Relaxed structures: Pm-3m LaPb3(100) on Fm-3m TiN(100)

2 cells of LaPb3(100) on 5 of TiN(100), with [01-1] along [01-3]; the film is strained by −3.8% and −3.8% in the plane and +5.3% along its normal. The learned potential PET-MAD placed the film on the substrate, for up to three pairs of terminations. DFT then relaxed up to 6 Å on each side of the interface, with the rest of the substrate held and the rest of the film rigid, and the same atoms of each slab alone.

The interface (6 La, 30 N, 18 Pb and 30 Ti atoms), relaxed in r2SCAN+rVV10:
84
Lattice="2.9929 5.9858 0 -5.9858 2.9929 0 0 0 40.32" pbc="T T F"
N -5.984 2.993 6.877
N -2.991 2.993 6.877
N 0.001 2.993 6.877
N -2.991 5.985 6.877
N 0.001 5.985 6.877
Ti -1.496 1.494 7.059
Ti -4.489 4.487 7.059
Ti -1.496 4.487 7.059
Ti 1.497 4.487 7.059
Ti -1.496 7.48 7.059
N -1.497 1.495 9.04
N -4.49 4.488 9.04
N -1.497 4.488 9.04
N 1.496 4.488 9.04
N -1.497 7.481 9.04
Ti -2.995 2.991 9.06
Ti -0.002 2.991 9.06
Ti -2.995 5.984 9.06
Ti -0.002 5.984 9.06
Ti 2.991 5.984 9.06
Ti -1.499 1.496 11.14
Ti -4.492 4.489 11.14
Ti -1.499 4.489 11.14
Ti 1.494 4.489 11.14
Ti -1.499 7.482 11.14
N -2.993 2.992 11.17
N 0 2.992 11.17
N -2.993 5.984 11.17
N 0 5.985 11.17
N 2.992 5.984 11.17
N -4.492 4.487 13.242
N -1.497 4.487 13.241
N -1.498 7.479 13.238
N -1.498 1.495 13.258
Ti -2.997 2.988 13.28
Ti -0.003 2.99 13.288
N 1.495 4.486 13.258
Ti -2.992 5.984 13.279
Ti 0.006 5.98 13.288
Ti 2.985 5.987 13.29
Ti -1.498 7.479 15.348
Ti -1.501 1.498 15.392
N -2.997 2.989 15.378
N -0.001 2.988 15.41
Ti -4.504 4.486 15.355
Ti -1.485 4.483 15.351
Ti 1.499 4.476 15.393
N -2.992 5.98 15.376
N 0.005 5.982 15.394
N 2.984 5.978 15.398
Ti -3.058 3.007 17.382
Ti -0.009 2.982 17.438
N -1.5 4.486 17.442
Ti -2.93 5.96 17.381
Ti 0.021 5.999 17.422
Ti 2.973 5.958 17.426
N -1.496 7.476 17.432
N -4.485 4.481 17.455
N -1.523 1.518 17.626
N 1.52 4.45 17.619
Pb -4.818 3.671 20.135
Pb -1.218 5.179 20.07
La 1.896 3.973 20.345
La -1.94 1.902 20.366
Pb -1.506 7.388 22.767
Pb 0.002 2.901 22.946
Pb -2.995 4.4 22.856
Pb 1.494 5.903 22.984
La -2.246 2.147 25.463
Pb -5.239 3.643 25.463
Pb -0.75 5.14 25.463
La -3.743 6.636 25.463
Pb -0.001 2.895 28.053
Pb -2.994 4.391 28.053
Pb 1.495 5.888 28.053
Pb -1.498 7.384 28.053
La -2.251 2.144 30.482
La -3.747 6.634 30.482
Pb -5.238 3.642 31.075
Pb -0.748 5.138 31.075
Pb -0.006 2.894 33.405
Pb -2.995 4.395 33.411
Pb 1.495 5.892 33.411
Pb -1.503 7.383 33.405

The strained slab of Pm-3m LaPb3(100) alone (6 La and 18 Pb atoms), relaxed in r2SCAN+rVV10:
24
Lattice="2.9929 5.9858 0 -5.9858 2.9929 0 0 0 26.88" pbc="T T F"
Pb -5.319 3.308 6.772
Pb -0.83 4.804 6.771
La -2.325 1.812 7.123
La -3.822 6.301 7.123
Pb -0.083 2.574 9.506
Pb -3.083 4.054 9.506
Pb 1.43 5.559 9.506
Pb -1.572 7.039 9.506
La -2.323 1.814 12.042
Pb -5.316 3.31 12.042
Pb -0.826 4.807 12.042
La -3.819 6.303 12.042
Pb -0.078 2.562 14.633
Pb -3.071 4.059 14.633
Pb 1.418 5.555 14.633
Pb -1.575 7.052 14.633
La -2.327 1.811 17.062
La -3.824 6.301 17.062
Pb -5.315 3.309 17.655
Pb -0.825 4.805 17.655
Pb -0.083 2.561 19.984
Pb -3.071 4.062 19.991
Pb 1.418 5.559 19.991
Pb -1.579 7.05 19.984

The interface (6 La, 30 N, 18 Pb and 30 Ti atoms), relaxed in r2SCAN+rVV10:
84
Lattice="2.9929 5.9858 0 -5.9858 2.9929 0 0 0 40.32" pbc="T T F"
N -5.984 2.993 6.921
N -2.991 2.993 6.921
N 0.001 2.993 6.921
N -2.991 5.985 6.921
N 0.001 5.985 6.921
Ti -1.496 1.494 7.103
Ti -4.489 4.487 7.103
Ti -1.496 4.487 7.103
Ti 1.497 4.487 7.103
Ti -1.496 7.48 7.103
N -1.497 1.495 9.084
Ti -2.995 2.991 9.104
Ti -0.002 2.991 9.104
N -4.49 4.488 9.084
N -1.497 4.488 9.084
N 1.496 4.488 9.084
Ti -2.995 5.984 9.104
Ti -0.002 5.984 9.104
Ti 2.991 5.984 9.104
N -1.497 7.481 9.084
Ti -1.499 1.496 11.184
N -2.993 2.992 11.214
N 0 2.992 11.214
Ti -4.492 4.489 11.184
Ti -1.499 4.489 11.184
Ti 1.494 4.489 11.184
N -2.993 5.984 11.214
N 0 5.985 11.214
N 2.992 5.984 11.214
Ti -1.499 7.482 11.184
N -1.499 1.496 13.288
Ti -5.984 2.994 13.329
Ti -2.996 2.995 13.329
Ti 0 2.99 13.329
N -4.491 4.489 13.29
N -1.497 4.489 13.288
N 1.495 4.49 13.288
Ti -2.997 5.984 13.328
Ti -0.001 5.985 13.336
N -1.498 7.481 13.288
Ti -1.488 1.504 15.408
N -2.996 2.99 15.445
N 0 2.996 15.445
Ti -4.491 4.489 15.412
Ti -1.508 4.482 15.408
Ti 1.502 4.479 15.408
N -2.991 5.984 15.445
N -0.001 5.985 15.446
N 2.989 5.987 15.445
Ti -1.505 7.492 15.408
Ti -0.002 5.986 17.433
Ti -0.002 0.002 17.483
N -1.504 1.5 17.513
Ti -2.996 2.992 17.483
Ti 0 2.994 17.483
N -4.49 4.489 17.53
N -1.491 4.485 17.513
N 1.5 4.496 17.513
Ti -2.993 5.984 17.483
N -1.502 7.476 17.513
Pb -0.612 0.515 20.508
Pb -3.489 2.38 20.51
Pb 0.515 3.624 20.507
Pb -2.363 5.49 20.508
Pb -1.486 3.004 23.067
Pb -2.983 7.493 23.067
La 0.01 5.997 23.169
La -4.479 4.499 23.256
Pb -0.738 0.759 25.693
Pb -3.731 2.255 25.693
Pb 0.759 3.752 25.693
Pb -2.234 5.248 25.693
Pb -1.486 3.003 28.283
La -4.479 4.5 28.283
La 0.01 5.996 28.283
Pb -2.983 7.493 28.283
Pb -0.741 0.763 30.828
Pb -3.73 2.257 30.827
Pb 0.759 3.754 30.827
Pb -2.237 5.252 30.828
La -4.487 4.498 33.233
La 0.002 5.994 33.233
Pb -1.494 2.998 33.43
Pb -2.991 7.487 33.43

The strained slab of Pm-3m LaPb3(100) alone (6 La and 18 Pb atoms), relaxed in r2SCAN+rVV10:
24
Lattice="2.9929 5.9858 0 -5.9858 2.9929 0 0 0 26.88" pbc="T T F"
Pb -0.735 0.762 6.955
Pb -3.728 2.257 6.955
Pb 0.76 3.758 6.955
Pb -2.235 5.25 6.955
Pb -1.482 3.006 9.311
Pb -2.979 7.496 9.311
La -4.476 4.503 9.861
La 0.014 6 9.861
Pb -0.733 0.762 12.25
Pb -3.726 2.259 12.25
Pb 0.763 3.755 12.25
Pb -2.23 5.252 12.25
Pb -1.481 3.007 14.84
La -4.474 4.503 14.84
La 0.015 6 14.84
Pb -2.978 7.496 14.84
Pb -0.736 0.766 17.385
Pb -3.725 2.261 17.384
Pb 0.764 3.757 17.384
Pb -2.232 5.255 17.385
La -4.482 4.501 19.79
La 0.007 5.998 19.79
Pb -1.49 3.001 19.987
Pb -2.986 7.491 19.987
